Relaxed surfaces of SrPd3In2 (P6/mmm)

Miller indices refer to the conventional cell with roughly a = 5.9 Å, c = 4.3 Å. A slab's termination, or an adsorbate's site, needn't be the most stable one. Unless it was free, the lattice is the bulk crystal's, which may come from another functional.

A (11-21) slab with C added as an adsorbate (CIn12Pd18Sr6), relaxed in RPBE with the first 23 atoms held:
37
Lattice="7.4004 0 0 -0.2425 14.7988 0 0 0 22.7984" pbc="T T F"
Pd 7.27 0.14 6.95
In 2.48 0.01 7.537
In -0.043 5.06 7.547
In 7.197 12.307 7.526
In 2.261 7.371 7.552
Sr 5.118 2.319 7.849
Pd 1.059 2.467 7.813
Pd 4.923 6.311 7.848
Pd 4.75 13.703 7.833
Sr 4.973 9.612 7.898
Pd 0.932 9.757 7.853
Pd 2.366 4.953 8.916
Pd 2.244 12.352 8.916
Sr 0 0 10.149
Pd 3.7 0 10.149
In 2.426 2.466 10.149
Pd -0.061 3.7 10.149
In 4.853 4.933 10.149
Sr -0.121 7.399 10.149
Pd 3.579 7.399 10.149
In 2.305 9.866 10.149
Pd -0.182 11.099 10.149
In 4.731 12.332 10.149
Pd 4.931 2.452 11.348
Pd 4.813 9.814 11.281
Pd 6.682 5.311 12.446
Pd 1.914 7.931 12.438
Sr 2.024 12.557 12.425
Pd 2.419 1.166 12.496
Pd 6.126 12.38 12.46
In 4.799 7.466 12.725
In 7.166 9.795 12.748
In 4.926 0.024 12.772
In 7.317 2.535 12.758
Sr 2.699 4.615 12.824
C 0.684 6.539 12.858
Pd -0.097 14.706 13.362

A (11-21) slab with C added as an adsorbate (CIn12Pd18Sr6), relaxed in RPBE with the first 23 atoms held:
37
Lattice="7.4004 0 0 -0.2425 14.7988 0 0 0 22.7984" pbc="T T F"
Pd 7.27 0.14 6.95
In 2.48 0.01 7.537
In -0.043 5.06 7.547
In 7.197 12.307 7.526
In 2.261 7.371 7.552
Sr 5.118 2.319 7.849
Pd 1.059 2.467 7.813
Pd 4.923 6.311 7.848
Pd 4.75 13.703 7.833
Sr 4.973 9.612 7.898
Pd 0.932 9.757 7.853
Pd 2.366 4.953 8.916
Pd 2.244 12.352 8.916
Sr 0 0 10.149
Pd 3.7 0 10.149
In 2.426 2.466 10.149
Pd -0.061 3.7 10.149
In 4.853 4.933 10.149
Sr -0.121 7.399 10.149
Pd 3.579 7.399 10.149
In 2.305 9.866 10.149
Pd -0.182 11.099 10.149
In 4.731 12.332 10.149
Pd 4.977 2.416 11.319
Pd 4.811 9.668 11.427
C 3.827 7.979 12.069
Pd 6.332 4.941 12.439
Pd 6.076 12.426 12.444
Sr 2.076 12.511 12.445
Pd 2.455 1.099 12.47
Sr 2.415 5.321 12.475
Pd 2.008 8.582 12.534
In 4.959 0.049 12.792
In 0.055 2.477 12.754
In 7.107 9.977 12.9
In 5.583 7.327 13.399
Pd -0.067 14.667 13.38

A (20-21) slab with C added as an adsorbate (CIn16Pd24Sr8), relaxed in RPBE with the first 27 atoms held:
49
Lattice="10.5511 0 0 -3.4036 11.4919 0 0 0 24.3098" pbc="T T F"
Sr 0.614 0.178 6.871
In 3.617 4.13 7.059
In 1.886 10.02 7.06
Pd 1.101 3.197 7.631
Pd -0.747 9.407 7.632
Pd 7.009 0.61 7.772
In 8.868 2.734 7.783
Pd 6.15 3.259 7.826
Pd 5.172 6.345 7.834
In 7.175 8.271 7.791
Pd 4.444 9.043 7.78
Sr 2.055 6.864 8.715
Sr 3.954 1.174 8.911
In 7.147 5.242 9.42
In 5.446 10.988 9.42
Pd 0.085 1.588 9.791
Pd -0.766 4.461 9.791
Pd 4.51 4.461 9.791
Pd -1.617 7.334 9.791
Pd -2.468 10.207 9.791
Pd 2.808 10.207 9.791
In 1.872 3.679 10.162
In 0.17 9.425 10.162
Sr 7.147 2.117 10.905
Sr 5.446 7.863 10.905
In 1.872 0.554 11.647
In 0.17 6.3 11.647
Pd 2.876 5.587 11.948
Pd 3.708 2.626 11.985
Pd 8.058 5.516 11.979
Pd 1.984 8.398 11.993
Pd 6.377 11.233 11.994
Pd 1.148 11.278 12.047
In 3.758 10.432 12.34
In 5.422 4.68 12.66
Sr -1.933 8.896 12.969
Sr 0.972 3.477 13.714
Pd 7.878 3.444 13.924
Pd 6.489 6.801 13.976
In 5.375 1.808 14.089
In 3.757 7.249 14.074
Pd 5.539 9.442 14.134
Pd 2.803 0.626 14.172
C 9.238 2.072 14.188
Pd 0.997 6.837 14.162
Pd 7.87 0.682 14.255
In -1.516 5.879 14.649
In 0.121 0.224 14.723
Sr 1.555 9.873 14.96

A (20-21) slab with C added as an adsorbate (CIn16Pd24Sr8), relaxed in RPBE with the first 27 atoms held:
49
Lattice="10.5511 0 0 -3.4036 11.4919 0 0 0 24.3098" pbc="T T F"
Sr 0.614 0.178 6.871
In 3.617 4.13 7.059
In 1.886 10.02 7.06
Pd 1.101 3.197 7.631
Pd -0.747 9.407 7.632
Pd 7.009 0.61 7.772
In 8.868 2.734 7.783
Pd 6.15 3.259 7.826
Pd 5.172 6.345 7.834
In 7.175 8.271 7.791
Pd 4.444 9.043 7.78
Sr 2.055 6.864 8.715
Sr 3.954 1.174 8.911
In 7.147 5.242 9.42
In 5.446 10.988 9.42
Pd 0.085 1.588 9.791
Pd -0.766 4.461 9.791
Pd 4.51 4.461 9.791
Pd -1.617 7.334 9.791
Pd -2.468 10.207 9.791
Pd 2.808 10.207 9.791
In 1.872 3.679 10.162
In 0.17 9.425 10.162
Sr 7.147 2.117 10.905
Sr 5.446 7.863 10.905
In 1.872 0.554 11.647
In 0.17 6.3 11.647
Pd 2.822 5.603 11.944
Pd 3.663 2.635 12.006
Pd 8.074 5.55 11.976
Pd 1.96 8.421 12.017
Pd 1.138 11.294 12.014
Pd 6.441 11.322 12.07
In 3.725 10.479 12.373
In 5.338 4.735 12.586
Sr -1.904 8.867 12.913
Sr 0.038 2.91 13.279
In 5.4 1.802 14.023
Pd 7.459 3.658 13.952
Pd 6.469 6.805 13.959
In 3.743 7.32 14.006
Pd 8.013 0.919 14.106
C 6.301 11.4 14.101
Pd 2.921 0.642 14.173
Pd 0.973 6.832 14.164
Pd 5.582 9.501 14.158
In -1.528 5.859 14.659
Sr 1.498 9.869 14.956
In -2.576 11.243 15.585

A (20-21) slab with O added as an adsorbate (In16OPd24Sr8), relaxed in RPBE with the first 25 atoms held:
49
Lattice="10.5511 0 0 -3.4036 11.4919 0 0 0 24.3098" pbc="T T F"
Sr 0.614 0.178 6.871
In 3.617 4.13 7.059
In 1.886 10.02 7.06
Pd 1.101 3.197 7.631
Pd -0.748 9.407 7.632
Pd 7.009 0.61 7.772
In 8.868 2.734 7.783
Pd 6.15 3.259 7.826
Pd 5.172 6.345 7.834
In 7.175 8.271 7.791
Pd 4.444 9.043 7.78
Sr 2.055 6.864 8.715
Sr 3.954 1.174 8.911
In 7.147 5.242 9.42
In 5.446 10.988 9.42
Pd 0.085 1.588 9.791
Pd -0.766 4.461 9.791
Pd 4.51 4.461 9.791
Pd -1.617 7.334 9.791
Pd -2.468 10.207 9.791
Pd 2.808 10.207 9.791
In 1.872 3.679 10.162
In 0.17 9.425 10.162
Sr 7.147 2.117 10.905
Sr 5.446 7.863 10.905
In 1.913 0.579 11.547
In 0.207 6.323 11.563
Pd 2.855 5.606 11.922
Pd 3.709 2.633 12.001
Pd 8.105 5.526 11.982
Pd 1.999 8.423 12.029
Pd 1.188 11.32 11.955
Pd 6.434 11.269 12.004
In 3.73 10.504 12.475
In 5.361 4.699 12.587
Sr -1.934 8.851 12.95
Sr 0.063 3.088 13.115
Pd 7.485 3.633 13.948
Pd 2.917 0.766 14.027
Pd 8.268 0.934 14.042
In 5.552 1.659 14.016
Pd 6.471 6.716 13.989
In 3.741 7.322 14.025
Pd 5.625 9.391 14.014
Pd 1.017 6.643 14.102
In -1.513 5.824 14.683
O -1.255 10.234 14.837
In -3.125 11.444 14.863
Sr 0.995 9.689 15.04

A (20-21) slab with O added as an adsorbate (In16OPd24Sr8), relaxed in RPBE with the first 25 atoms held:
49
Lattice="10.5511 0 0 -3.4036 11.4919 0 0 0 24.3098" pbc="T T F"
Sr 0.614 0.178 6.871
In 3.617 4.13 7.059
In 1.886 10.02 7.06
Pd 1.101 3.197 7.631
Pd -0.748 9.407 7.632
Pd 7.009 0.61 7.772
In 8.868 2.734 7.783
Pd 6.15 3.259 7.826
Pd 5.172 6.345 7.834
In 7.175 8.271 7.791
Pd 4.444 9.043 7.78
Sr 2.055 6.864 8.715
Sr 3.954 1.174 8.911
In 7.147 5.242 9.42
In 5.446 10.988 9.42
Pd 0.085 1.588 9.791
Pd -0.766 4.461 9.791
Pd 4.51 4.461 9.791
Pd -1.617 7.334 9.791
Pd -2.468 10.207 9.791
Pd 2.808 10.207 9.791
In 1.872 3.679 10.162
In 0.17 9.425 10.162
Sr 7.147 2.117 10.905
Sr 5.446 7.863 10.905
In 1.894 0.572 11.598
In 0.221 6.318 11.558
Pd 2.846 5.588 11.934
Pd 3.729 2.603 12.007
Pd 8.115 5.538 11.977
Pd 1.993 8.426 12.041
Pd 6.402 11.217 11.967
Pd 1.136 11.294 12.002
In 3.715 10.509 12.453
In 5.364 4.709 12.583
Sr -1.807 8.849 12.928
Sr 0.081 3.137 13.103
Pd 8.244 1.009 13.949
Pd 7.483 3.656 13.959
Pd 6.489 6.744 13.965
In 3.743 7.262 14.006
Pd 5.606 9.365 14.002
Pd 2.683 0.52 14.134
In 5.514 1.687 14.058
Pd 0.959 6.753 14.115
In -1.545 5.858 14.703
In -3.281 11.452 14.728
Sr 1.569 9.841 15.273
O 4.448 0.533 15.46
